Relaxed structures from a DFT study of these cases:
- tricarbonyl(trimethylenemethane)ruthenium adsorbed on a full inhibitor layer of pivalic acid (bound by tBuCOOH + OH* → C5H9O2* + H2O; 2.8 per nm²) on amorphous SiO2 with 4.1 OH per nm²
- the reaction [C5H9O2]* + Ru(tmm)(CO)3 → [C5H9O2]Ru(tmm)(CO)2* + CO (Ru(tmm)(CO)3 = tricarbonyl(trimethylenemethane)ruthenium) at a full inhibitor layer of pivalic acid (bound by tBuCOOH + OH* → C5H9O2* + H2O; 2.8 per nm²) on amorphous SiO2 with 4.1 OH per nm²
- the reaction O-H* + Ru(tmm)(CO)3 → O-Ru(CO)3(tmm·H)* (Ru(tmm)(CO)3 = tricarbonyl(trimethylenemethane)ruthenium) at a full inhibitor layer of pivalic acid (bound by tBuCOOH + OH* → C5H9O2* + H2O; 2.8 per nm²) on amorphous SiO2 with 4.1 OH per nm²
- the reaction Ru(tmm)(CO)3 → Ru(tmm)(CO)2* + CO (Ru(tmm)(CO)3 = tricarbonyl(trimethylenemethane)ruthenium) at a full inhibitor layer of pivalic acid (bound by tBuCOOH + OH* → C5H9O2* + H2O; 2.8 per nm²) on amorphous SiO2 with 4.1 OH per nm²
- tricarbonyl(trimethylenemethane)ruthenium adsorbed on a full inhibitor layer of pivalic acid (bound by tBuCOOH + OH* → C5H9O2* + H2O; 2.8 per nm²), less one molecule per cell, on amorphous SiO2 with 4.1 OH per nm²
- the reaction O-H* + Ru(tmm)(CO)3 → O-Ru(CO)3(tmm·H)* (Ru(tmm)(CO)3 = tricarbonyl(trimethylenemethane)ruthenium) at a full inhibitor layer of pivalic acid (bound by tBuCOOH + OH* → C5H9O2* + H2O; 2.8 per nm²), less one molecule per cell, on amorphous SiO2 with 4.1 OH per nm²
- the reaction [C5H9O2]* + Ru(tmm)(CO)3 → [C5H9O2]Ru(tmm)(CO)2* + CO (Ru(tmm)(CO)3 = tricarbonyl(trimethylenemethane)ruthenium) at a full inhibitor layer of pivalic acid (bound by tBuCOOH + OH* → C5H9O2* + H2O; 2.8 per nm²), less one molecule per cell, on amorphous SiO2 with 4.1 OH per nm²
- the reaction Ru(tmm)(CO)3 → Ru(tmm)(CO)2* + CO (Ru(tmm)(CO)3 = tricarbonyl(trimethylenemethane)ruthenium) at a full inhibitor layer of pivalic acid (bound by tBuCOOH + OH* → C5H9O2* + H2O; 2.8 per nm²), less one molecule per cell, on amorphous SiO2 with 4.1 OH per nm²

They can include metastable forms and reference structures, such as a clean host or a free molecule. Learned potentials proposed many of the starting structures, and made any amorphous part.

A slab (C27H50O67RuSi29), relaxed in r2SCAN+rVV10 with the first 34 atoms held:
174
Lattice="12.0481 0 0 -0.1842 12.0409 0 0 0 30" pbc="T T F"
H 6.495 8.504 6
H 1.397 2.37 6.221
H 5.891 4.253 6.189
H 11.44 11.547 6.236
O 0.269 11.591 6.618
O 0.771 2.226 6.933
O 8.161 3.645 7.092
H 10.633 4.226 7.212
Si 6.606 3.958 7.436
Si 6.571 8.685 7.449
Si 0.771 0.764 7.654
O 7.192 10.182 7.744
H 2.94 4.14 7.884
Si 9.444 3.98 8.027
O 5.941 2.668 8.148
O 7.549 7.546 8.092
O 5.076 8.57 8.086
O 2.237 0.405 8.21
O 6.488 5.182 8.481
O 9.145 0.083 8.704
O 11.695 0.874 8.784
O 9.067 5.368 8.81
O 3.884 10.753 8.875
O 9.703 2.679 8.951
Si 7.654 6.183 8.968
Si 7.948 10.878 9.001
Si 3.326 0.06 9.346
Si 10.2 1.178 9.301
Si 4.285 9.267 9.312
O 8.806 9.659 9.647
O 2.968 8.441 9.835
O 6.863 11.426 10.101
O 5.329 9.28 10.562
O 2.308 11.819 10.685
Si 3.007 4.297 9.336
O 2.984 5.892 9.485
O 4.474 1.165 9.658
Si 5.363 2.517 9.669
O 4.385 3.753 9.987
O 1.804 3.587 10.163
O 7.29 6.459 10.512
Si 2.831 7.027 10.594
O 6.533 2.623 10.812
O 10.343 1.103 10.905
Si 9.192 9.464 11.214
O 1.403 6.785 11.335
O 10.676 9.987 11.473
O 11.744 3.273 11.587
O 4.128 7.04 11.586
Si 1.316 3.311 11.688
O 8.995 7.952 11.729
Si 7.1 11.484 11.705
O 9.052 3.165 11.805
Si 10.47 2.353 11.94
Si 7.646 7.078 11.95
Si 4.965 8.406 11.92
Si 7.614 2.43 12.007
Si 2.007 0.293 12.134
O 7.959 0.853 12.062
O 8.165 10.346 12.107
O 1.982 1.925 12.228
O 0.307 11.829 12.252
O 6.406 7.974 12.517
O 1.731 4.568 12.657
Si 11.462 10.601 12.744
O 5.856 11.32 12.722
Si 1.195 6.102 12.809
O 4 9.251 12.89
O 7.919 5.92 13.028
O 0.346 9.372 13.224
O 2.786 11.608 13.21
O 10.754 1.79 13.425
O 7.11 2.749 13.525
O 11.752 6.065 13.473
O 1.962 7.193 13.752
O 10.385 11.192 13.835
H 5.231 6.085 13.877
Si 3.373 10.303 13.959
H 3.98 4.897 14.242
H 5.678 4.424 14.282
Si 1.18 8.518 14.316
H 7.894 10.148 14.289
Si 5.955 11.282 14.374
Si 10.32 0.638 14.457
C 4.984 5.233 14.509
Si 8.487 5.858 14.536
O 9.643 6.99 14.711
Si 7.421 1.827 14.834
O 9.09 4.394 14.756
O 6.236 0.749 14.939
O 8.791 0.97 14.852
Si 11.204 6.656 14.904
O 2.299 9.516 14.893
O 7.155 10.331 14.878
O 1.023 0.142 15.042
O 4.56 10.732 14.952
O 0.058 7.944 15.335
H 9.351 4.06 15.646
O 7.326 6.299 15.598
H 4.416 7.686 15.65
O 11.104 0.737 15.911
H 3.077 6.553 15.902
C 0.363 0.396 16.021
C 5.002 5.605 15.983
O 7.336 2.697 16.225
O 1.348 4.968 16.212
O 11.279 5.67 16.219
C 4.081 6.817 16.224
C 6.358 6.069 16.476
H 5.136 3.538 16.63
H 3.494 4.205 16.595
C 4.533 4.421 16.838
C 0.41 5.38 16.846
H 2.898 0.894 16.876
O 9.679 9.009 16.974
H 2.439 11.197 16.991
O 9.339 3.19 17.082
C 8.227 2.737 17.246
H 4.063 7.082 17.282
C 2.375 0.118 17.439
C 0.868 0.359 17.444
H 5.204 9.146 17.441
H 6.607 10.329 17.39
H 1.041 2.516 17.577
C 8.864 8.496 17.613
O 6.511 6.345 17.656
H 0.156 10.293 17.676
H 6.682 0.491 17.821
H 4.598 4.655 17.901
C 6.082 9.553 17.929
H 5.638 1.899 18.028
H 11.468 7.625 18.032
H 1.189 7.696 18.015
C 0.538 1.701 18.102
H 11.515 1.893 18.083
C -0.039 11.25 18.165
H 10.93 11.406 18.184
C 0.392 5.683 18.332
H 2.746 0.126 18.466
C 6.485 1.36 18.452
H 10.288 5.438 18.541
C 0.324 7.216 18.478
H 9.187 0.641 18.649
C 7.718 2.249 18.587
H 2.55 5.679 18.565
Ru 7.47 7.992 18.761
H 11.211 3.974 18.89
H 1.811 4.11 18.866
H 6.601 4.097 18.952
C 11.207 5.059 18.99
C 1.676 5.185 18.987
H 0.881 1.695 19.139
H 0.323 11.191 19.193
C 8.859 1.481 19.265
C 6.184 9.499 19.348
H 6.199 0.992 19.439
H 9.714 2.13 19.447
C 7.395 3.508 19.412
H 8.032 10.651 19.358
H 8.277 4.14 19.521
H 0.326 7.459 19.543
H 4.73 7.903 19.563
C 7.491 9.851 19.851
H 11.201 5.315 20.05
C 5.614 8.363 19.994
H 1.64 5.408 20.054
C 8.418 7.007 20.055
H 8.507 1.091 20.222
H 7.066 3.198 20.406
C 4.889 5.296 20.857
O 8.972 6.528 20.948
H 7.682 9.75 20.913
H 5.741 8.253 21.064
O 5.447 5.394 21.83

A slab (C26H50O66RuSi29), relaxed in r2SCAN+rVV10 with the first 34 atoms held:
172
Lattice="12.0481 0 0 -0.1842 12.0409 0 0 0 30" pbc="T T F"
H 6.495 8.504 6
H 1.397 2.37 6.221
H 5.891 4.253 6.189
H 11.44 11.547 6.235
O 0.269 11.591 6.618
O 0.771 2.226 6.933
O 8.161 3.645 7.092
H 10.633 4.226 7.212
Si 6.606 3.958 7.436
Si 6.571 8.685 7.449
Si 0.771 0.764 7.654
O 7.192 10.182 7.744
H 2.94 4.14 7.884
Si 9.444 3.98 8.027
O 5.941 2.668 8.148
O 7.549 7.546 8.092
O 5.076 8.57 8.086
O 2.237 0.405 8.21
O 6.488 5.182 8.481
O 9.145 0.083 8.704
O 11.695 0.874 8.784
O 9.067 5.368 8.81
O 3.884 10.753 8.875
O 9.703 2.679 8.951
Si 7.654 6.183 8.968
Si 7.948 10.878 9.001
Si 3.326 0.06 9.346
Si 10.2 1.178 9.301
Si 4.285 9.267 9.312
O 8.806 9.659 9.647
O 2.968 8.441 9.835
O 6.863 11.426 10.101
O 5.329 9.28 10.562
O 2.308 11.819 10.685
Si 3.007 4.296 9.336
O 2.987 5.891 9.482
O 4.475 1.165 9.659
Si 5.364 2.517 9.669
O 4.385 3.751 9.988
O 1.804 3.585 10.162
O 7.286 6.461 10.51
Si 2.833 7.026 10.592
O 6.533 2.622 10.814
O 10.343 1.103 10.905
Si 9.192 9.465 11.214
O 1.404 6.782 11.33
O 10.677 9.987 11.474
O 11.745 3.27 11.591
O 4.129 7.038 11.584
Si 1.317 3.307 11.687
O 8.996 7.952 11.725
Si 7.1 11.483 11.706
O 9.052 3.162 11.81
Si 10.47 2.35 11.944
Si 7.647 7.079 11.946
Si 4.966 8.405 11.919
Si 7.613 2.429 12.011
Si 2.006 0.29 12.135
O 7.957 0.852 12.065
O 8.167 10.347 12.106
O 1.981 1.922 12.229
O 0.307 11.825 12.257
O 6.406 7.972 12.517
O 1.736 4.565 12.655
Si 11.458 10.599 12.748
O 5.857 11.318 12.725
Si 1.198 6.098 12.803
O 3.999 9.25 12.889
O 7.927 5.917 13.016
O 0.335 9.367 13.234
O 2.784 11.605 13.211
O 10.752 1.787 13.43
O 7.108 2.748 13.53
O 11.754 6.06 13.463
O 1.962 7.19 13.747
O 10.378 11.19 13.837
H 5.21 6.075 13.875
Si 3.372 10.299 13.959
H 5.673 4.429 14.32
H 3.97 4.888 14.282
Si 1.178 8.511 14.318
H 7.926 10.185 14.357
Si 5.953 11.28 14.377
Si 10.318 0.636 14.463
C 4.974 5.238 14.531
Si 8.485 5.866 14.527
O 9.651 6.987 14.707
Si 7.418 1.827 14.839
O 9.067 4.397 14.761
O 6.233 0.748 14.941
O 8.789 0.97 14.858
Si 11.209 6.643 14.897
O 2.299 9.509 14.892
O 7.139 10.321 14.893
O 4.557 10.73 14.953
O 1.018 0.113 15.056
O 0.065 7.926 15.341
H 9.344 4.061 15.645
O 7.313 6.337 15.561
H 4.403 7.72 15.631
O 11.102 0.727 15.918
H 3.071 6.582 15.903
C 0.354 0.361 16.033
C 5.003 5.648 15.996
O 7.323 2.69 16.237
O 1.359 4.972 16.219
O 11.279 5.641 16.2
C 4.075 6.858 16.218
C 6.363 6.132 16.461
H 3.516 4.241 16.641
H 5.17 3.605 16.708
C 0.407 5.37 16.841
O 9.578 9.244 16.757
H 2.898 0.775 16.917
C 4.55 4.483 16.883
H 2.383 11.086 16.997
O 9.341 3.177 17.067
C 8.22 2.756 17.252
H 4.058 7.139 17.271
C 8.817 8.704 17.438
H 6.366 10.411 17.437
C 2.347 0.006 17.462
C 0.848 0.292 17.46
H 1.067 2.448 17.617
O 6.535 6.442 17.629
H 5.074 9.114 17.566
H 0.071 10.242 17.667
H 6.697 0.538 17.899
H 4.603 4.752 17.938
H 11.303 7.533 18.03
H 1.014 7.737 18.047
C 5.952 9.582 17.994
C 0.548 1.635 18.132
H 11.528 1.846 18.115
H 5.633 1.934 18.064
C -0.097 11.199 18.166
H 10.878 11.386 18.182
C 0.363 5.667 18.328
C 6.486 1.421 18.505
H 10.283 5.259 18.526
C 0.18 7.187 18.49
H 2.528 12.021 18.491
C 7.706 2.332 18.613
H 2.516 5.787 18.554
Ru 7.527 8.117 18.671
H 9.209 0.758 18.758
H 11.313 3.865 18.858
H 1.864 4.178 18.854
H 6.559 4.181 18.895
C 11.225 4.944 18.973
C 1.674 5.243 18.981
H 0.889 1.611 19.17
H 0.261 11.117 19.195
C 8.852 1.614 19.336
H 7.923 10.801 19.277
C 7.358 3.622 19.38
C 6.177 9.504 19.398
H 6.203 1.077 19.502
H 9.69 2.289 19.502
H 8.23 4.273 19.467
H 0.14 7.419 19.556
H 4.891 7.78 19.687
C 7.493 9.951 19.793
C 8.643 7.217 19.887
H 11.198 5.186 20.036
H 1.628 5.461 20.049
C 5.76 8.313 20.059
H 8.496 1.253 20.302
H 7.029 3.352 20.385
O 9.293 6.818 20.754
H 7.784 9.848 20.833
H 5.989 8.188 21.11

A slab (C22H42O66RuSi29), relaxed in r2SCAN+rVV10 with the first 34 atoms held:
160
Lattice="12.0481 0 0 -0.1842 12.0409 0 0 0 30" pbc="T T F"
H 6.495 8.504 6
H 1.397 2.37 6.221
H 5.891 4.253 6.189
H 11.44 11.547 6.236
O 0.269 11.591 6.618
O 0.771 2.226 6.933
O 8.161 3.645 7.092
H 10.633 4.226 7.212
Si 6.606 3.958 7.436
Si 6.571 8.685 7.449
Si 0.771 0.764 7.654
O 7.192 10.182 7.744
H 2.94 4.14 7.884
Si 9.444 3.98 8.027
O 5.941 2.668 8.148
O 7.549 7.546 8.092
O 5.076 8.57 8.086
O 2.237 0.405 8.21
O 6.488 5.182 8.481
O 9.145 0.083 8.704
O 11.695 0.874 8.784
O 9.067 5.368 8.81
O 3.884 10.753 8.875
O 9.703 2.679 8.951
Si 7.654 6.183 8.968
Si 7.948 10.878 9.001
Si 3.326 0.06 9.346
Si 10.2 1.178 9.301
Si 4.285 9.267 9.312
O 8.806 9.659 9.647
O 2.968 8.441 9.835
O 6.863 11.426 10.101
O 5.329 9.28 10.562
O 2.308 11.819 10.685
Si 3.004 4.302 9.334
O 2.997 5.896 9.48
O 4.468 1.165 9.659
Si 5.356 2.518 9.664
O 4.378 3.751 9.984
O 1.799 3.599 10.162
O 7.316 6.463 10.515
Si 2.847 7.029 10.592
O 6.516 2.621 10.809
O 10.338 1.1 10.898
Si 9.196 9.485 11.214
O 1.412 6.807 11.317
O 10.677 10.034 11.468
O 11.727 3.284 11.557
O 4.137 7.037 11.589
Si 1.296 3.325 11.682
O 9.025 7.976 11.73
Si 7.098 11.492 11.708
O 9.026 3.182 11.752
Si 10.441 2.377 11.898
Si 4.993 8.391 11.923
Si 7.6 2.441 11.998
Si 7.701 7.065 11.956
Si 2.005 0.3 12.131
O 7.949 0.866 12.066
O 8.169 10.362 12.106
O 1.965 1.932 12.221
O 0.313 11.842 12.352
O 6.428 7.929 12.518
O 1.693 4.584 12.656
O 5.855 11.329 12.73
Si 1.162 6.127 12.778
Si 11.44 10.598 12.77
O 4.021 9.255 12.887
O 8.097 5.901 12.983
O 0.298 9.362 13.263
O 2.742 11.617 13.255
O 10.698 1.793 13.366
O 11.696 6.144 13.37
O 7.104 2.774 13.515
O 1.932 7.178 13.77
O 10.376 11.207 13.864
Si 3.367 10.285 13.955
Si 10.315 0.676 14.434
Si 1.137 8.493 14.351
Si 5.939 11.303 14.384
Si 8.566 5.702 14.517
H 7.975 10.313 14.583
O 9.196 4.231 14.66
Si 7.425 1.856 14.824
O 6.237 0.777 14.927
O 8.792 0.969 14.876
Si 11.299 6.519 14.937
O 2.271 9.515 14.88
O 7.081 10.315 14.935
O 4.532 10.764 14.949
H 4.638 5.382 14.987
O 9.695 6.79 14.96
H 5.36 7.779 15.14
O 7.152 6.005 15.313
O 0.021 7.909 15.365
O 0.12 2.812 15.489
H 9.447 3.898 15.553
H 11.906 4.47 15.744
O 11.304 0.766 15.757
O 11.809 5.411 15.976
C 0.107 1.762 16.087
C 4.432 5.377 16.058
O 7.341 2.726 16.211
H 3.389 5.668 16.208
C 5.164 7.775 16.211
H 2.847 1.997 16.27
H 4.563 4.36 16.435
H 4.139 8.109 16.385
O 9.561 9.651 16.444
H 1.674 11.65 16.46
C 6.78 5.925 16.603
H 5.84 8.495 16.677
C 5.342 6.371 16.803
O 9.401 3.067 17.021
H 2.053 3.337 17.106
C 2.276 2.272 17.16
C 8.251 2.741 17.217
C 0.996 1.442 17.272
C 1.14 11.992 17.349
C 10.028 9.207 17.39
O 7.527 5.526 17.467
H 0.238 11.389 17.458
H 7.563 0.207 17.716
H 5.679 1.866 17.905
H 2.902 2.09 18.036
H 9.779 6.072 17.966
O 1.66 8.551 18.048
H 1.782 11.808 18.213
C 5.004 6.389 18.29
H 9.144 0.566 18.437
H 3.974 6.727 18.418
C 0.571 8.577 18.401
C 8.069 0.728 18.533
C 0.201 1.874 18.518
C 7.73 2.236 18.542
H 11.989 2.933 18.47
H 11.329 1.297 18.616
H 5.954 3.474 18.593
H 11.466 5.793 18.639
C 6.22 2.42 18.673
H 5.103 5.401 18.739
C 10.526 6.326 18.707
H 5.658 7.072 18.834
Ru 10.806 8.544 19.01
H 8.174 7.448 19.202
H 0.81 1.696 19.406
H 7.737 0.287 19.475
H 9.547 2.813 19.587
H 5.901 2.057 19.651
C 8.469 2.945 19.677
H 8.253 4.014 19.663
C 8.947 7.681 19.924
C 10.791 10.223 19.911
C 10.1 6.835 19.97
O 10.776 11.221 20.478
H 8.146 2.531 20.634
H 0.043 6.752 20.827
C 11.149 7.286 20.832
H 8.632 8.183 20.831
H 10.887 7.782 21.758

A slab (C22H42O66RuSi29), relaxed in r2SCAN+rVV10 with the first 34 atoms held:
160
Lattice="12.0481 0 0 -0.1842 12.0409 0 0 0 30" pbc="T T F"
H 6.495 8.504 6
H 1.397 2.37 6.221
H 5.891 4.253 6.189
H 11.44 11.547 6.236
O 0.269 11.591 6.618
O 0.771 2.226 6.933
O 8.161 3.645 7.092
H 10.633 4.226 7.212
Si 6.606 3.958 7.436
Si 6.571 8.685 7.449
Si 0.771 0.764 7.654
O 7.192 10.182 7.744
H 2.94 4.14 7.884
Si 9.444 3.98 8.027
O 5.941 2.668 8.148
O 7.549 7.546 8.092
O 5.076 8.57 8.086
O 2.237 0.405 8.21
O 6.488 5.182 8.481
O 9.145 0.083 8.704
O 11.695 0.874 8.784
O 9.067 5.368 8.81
O 3.884 10.753 8.875
O 9.703 2.679 8.951
Si 7.654 6.183 8.968
Si 7.948 10.878 9.001
Si 3.326 0.06 9.346
Si 10.2 1.178 9.301
Si 4.285 9.267 9.312
O 8.806 9.659 9.647
O 2.968 8.441 9.835
O 6.863 11.426 10.101
O 5.329 9.28 10.562
O 2.308 11.819 10.685
Si 3.014 4.303 9.331
O 3.013 5.897 9.472
O 4.467 1.165 9.659
Si 5.359 2.515 9.661
O 4.382 3.748 9.988
O 1.803 3.606 10.156
O 7.329 6.444 10.529
Si 2.847 7.027 10.585
O 6.53 2.614 10.789
O 10.344 1.104 10.901
Si 9.197 9.473 11.212
O 1.408 6.791 11.3
O 10.688 10.007 11.449
O 11.731 3.299 11.553
O 4.128 7.039 11.594
O 9.035 3.178 11.749
Si 1.3 3.331 11.673
O 9.026 7.962 11.732
Si 7.104 11.48 11.715
Si 10.453 2.381 11.904
Si 4.983 8.398 11.92
Si 7.604 2.441 11.986
Si 7.693 7.071 11.971
Si 1.995 0.3 12.124
O 7.942 0.864 12.085
O 8.172 10.351 12.088
O 1.954 1.933 12.216
O 0.31 11.83 12.34
O 6.417 7.938 12.51
O 1.713 4.581 12.656
O 5.859 11.303 12.736
Si 1.181 6.127 12.771
Si 11.415 10.602 12.759
O 4.01 9.259 12.884
O 8.041 5.939 13.06
O 0.26 9.371 13.301
O 2.74 11.634 13.25
O 10.738 1.814 13.378
O 11.729 6.123 13.396
O 7.091 2.821 13.482
O 1.947 7.204 13.739
O 10.321 11.235 13.794
Si 3.368 10.304 13.945
Si 1.144 8.506 14.347
Si 10.275 0.677 14.408
Si 5.946 11.334 14.393
Si 8.623 5.67 14.539
O 9.266 4.193 14.587
Si 7.393 1.916 14.805
O 6.213 0.828 14.873
O 8.799 1.098 14.9
H 4.229 6.131 14.918
O 2.275 9.531 14.872
O 4.533 10.776 14.941
H 2.221 1.629 15.041
Si 11.361 6.495 14.968
O 9.757 6.738 14.996
O 7.199 10.549 14.992
H 7.168 9.581 15.099
O 0.083 7.88 15.396
O 7.018 7.896 15.4
H 9.523 3.884 15.475
O 7.352 5.712 15.616
O 11.358 0.671 15.68
H 1.977 3.249 15.727
H 4.943 4.708 15.704
C 4.484 5.682 15.881
C 6.659 6.831 15.856
C 2.183 2.204 15.969
H 11.674 4.476 16.046
O 11.911 5.424 16.027
O 11.274 2.85 16.085
H 4.437 8.424 16.056
C 11.85 1.789 16.224
O 7.222 2.813 16.151
O 9.761 9.687 16.208
H 3.167 2.141 16.439
H 3.554 5.539 16.436
H 1.334 11.613 16.36
C 5.417 6.598 16.693
C 1.127 1.637 16.941
C 4.736 7.93 16.978
C 1.448 0.179 17.263
H 7.857 0.186 17.326
C 7.949 2.914 17.292
O 8.913 3.633 17.349
C 9.771 9.319 17.288
H 5.627 1.351 17.479
H 5.396 8.608 17.522
H 3.841 7.761 17.579
H 2.41 0.13 17.778
H 6.316 4.959 17.806
H 9.976 6.201 17.783
H 0.506 11.778 17.913
H 0.862 3.526 17.997
C 5.817 5.907 18.002
H 0.066 7.421 18.003
H 9.247 0.801 18.245
C 1.094 2.484 18.217
C 8.161 0.683 18.251
C 5.941 1.846 18.398
C 7.458 2.045 18.437
H 5.413 2.799 18.476
H 4.919 5.716 18.594
H 6.485 6.539 18.591
H 2.072 2.439 18.699
C 9.73 6.518 18.788
H 0.35 2.104 18.921
C 11.824 7.695 19.009
H 7.891 0.035 19.087
Ru 9.839 8.745 19.119
H 5.643 1.222 19.243
H 8.859 6.049 19.23
C 7.998 9.032 19.517
H 0.538 8.156 19.625
C 10.778 6.962 19.651
C 7.893 2.676 19.759
H 8.973 2.817 19.791
O 6.892 9.185 19.782
C 10.475 10.412 19.79
H 7.419 3.65 19.9
O 10.873 11.406 20.202
H 7.597 2.029 20.587
C 10.346 7.494 20.907
H 9.485 7.051 21.392
H 11.08 7.947 21.562

A slab (C22H42O66RuSi29), relaxed in r2SCAN+rVV10 with the first 34 atoms held:
160
Lattice="12.0481 0 0 -0.1842 12.0409 0 0 0 30" pbc="T T F"
H 6.495 8.504 6
H 1.397 2.37 6.221
H 5.891 4.253 6.189
H 11.44 11.547 6.236
O 0.269 11.591 6.618
O 0.771 2.226 6.933
O 8.161 3.645 7.092
H 10.633 4.226 7.212
Si 6.606 3.958 7.436
Si 6.571 8.685 7.449
Si 0.771 0.764 7.654
O 7.192 10.182 7.744
H 2.94 4.14 7.884
Si 9.444 3.98 8.027
O 5.941 2.668 8.148
O 7.549 7.546 8.092
O 5.076 8.57 8.086
O 2.237 0.405 8.21
O 6.488 5.182 8.481
O 9.145 0.083 8.704
O 11.695 0.874 8.784
O 9.067 5.368 8.81
O 3.884 10.753 8.875
O 9.703 2.679 8.951
Si 7.654 6.183 8.968
Si 7.948 10.878 9.001
Si 3.326 0.06 9.346
Si 10.2 1.178 9.301
Si 4.285 9.267 9.312
O 8.806 9.659 9.647
O 2.968 8.441 9.835
O 6.863 11.426 10.101
O 5.329 9.28 10.562
O 2.308 11.819 10.685
Si 3.006 4.301 9.335
O 3 5.895 9.482
O 4.47 1.164 9.659
Si 5.358 2.517 9.665
O 4.38 3.75 9.985
O 1.802 3.598 10.163
O 7.312 6.463 10.514
Si 2.848 7.029 10.593
O 6.521 2.617 10.808
O 10.338 1.099 10.897
Si 9.189 9.481 11.216
O 1.417 6.805 11.321
O 10.668 10.029 11.472
O 11.729 3.281 11.56
O 4.138 7.039 11.591
Si 1.299 3.324 11.683
O 9.017 7.973 11.736
Si 7.093 11.499 11.706
O 9.032 3.178 11.762
Si 10.447 2.371 11.905
Si 4.992 8.394 11.925
Si 7.602 2.442 12.003
Si 7.694 7.059 11.958
Si 2.001 0.297 12.131
O 7.954 0.865 12.069
O 8.152 10.354 12.109
O 1.964 1.929 12.222
O 0.308 11.839 12.346
O 6.428 7.933 12.522
O 1.7 4.58 12.657
O 5.838 11.35 12.715
Si 1.169 6.124 12.783
Si 11.439 10.595 12.77
O 4.026 9.257 12.893
O 8.079 5.891 12.984
O 0.308 9.363 13.258
O 2.737 11.613 13.252
O 10.715 1.777 13.367
O 11.705 6.136 13.375
O 7.098 2.779 13.515
O 1.935 7.178 13.775
O 10.369 11.195 13.864
Si 3.367 10.288 13.96
H 7.842 10.135 14.281
Si 10.307 0.665 14.433
Si 1.139 8.495 14.352
Si 5.932 11.325 14.368
Si 8.569 5.7 14.514
O 9.195 4.227 14.66
Si 7.42 1.869 14.831
O 6.229 0.791 14.933
O 8.793 0.998 14.873
Si 11.3 6.524 14.938
O 9.698 6.792 14.929
O 2.275 9.513 14.884
O 7.129 10.381 14.878
O 4.534 10.779 14.947
H 5.307 7.708 15.159
H 4.633 5.301 15.319
O 7.166 6.01 15.332
O 0.013 7.92 15.361
O -0.026 2.826 15.605
H 9.452 3.898 15.552
O 11.288 0.723 15.763
H 11.866 4.481 15.823
H 2.57 1.065 15.993
O 11.803 5.438 15.998
C -0.008 1.763 16.18
O 7.331 2.736 16.222
C 5.238 7.816 16.241
C 4.511 5.422 16.396
H 1.447 11.646 16.378
H 4.236 8.171 16.492
H 5.958 8.575 16.549
H 3.487 5.75 16.59
C 6.898 5.998 16.649
C 2.02 0.542 16.779
H 4.659 4.451 16.875
C 5.488 6.477 16.946
O 8.713 8.875 16.87
O 9.394 3.057 17.036
C 8.24 2.742 17.23
H 2.017 3.268 17.182
C 0.888 1.419 17.349
O 7.706 5.616 17.467
H 2.721 0.297 17.579
H 7.41 0.246 17.69
C 9.436 8.681 17.735
H 5.63 2.027 17.946
C 1.458 2.709 17.933
O 1.202 9.153 18.02
H 11.558 11.758 18.005
H 10.054 5.697 18.232
H 0.659 3.354 18.307
H 9.022 0.494 18.39
C 0.112 0.637 18.413
C 0.184 8.854 18.45
C 7.96 0.716 18.508
C 5.311 6.642 18.452
C 7.713 2.241 18.554
C 6.22 2.518 18.72
H 6.022 3.59 18.683
H 11.827 5.821 18.704
H 4.29 6.969 18.662
H 11.347 1.237 18.826
H 2.128 2.47 18.76
H 5.998 7.394 18.845
C 10.801 6.108 18.899
H 5.492 5.709 18.986
H 0.787 0.373 19.23
Ru 10.57 8.325 19.236
H 7.62 0.275 19.447
H 9.578 2.699 19.575
H 5.895 2.143 19.692
C 8.51 2.878 19.691
H 8.349 3.958 19.714
H 8.324 6.633 19.692
C 10.421 6.494 20.219
C 10.219 9.961 20.151
C 9.099 7.033 20.334
H 8.188 2.454 20.643
O 9.998 10.928 20.728
H 0.413 6.902 20.836
C 11.425 7.189 20.967
H 8.785 7.443 21.287
H 11.164 7.601 21.934
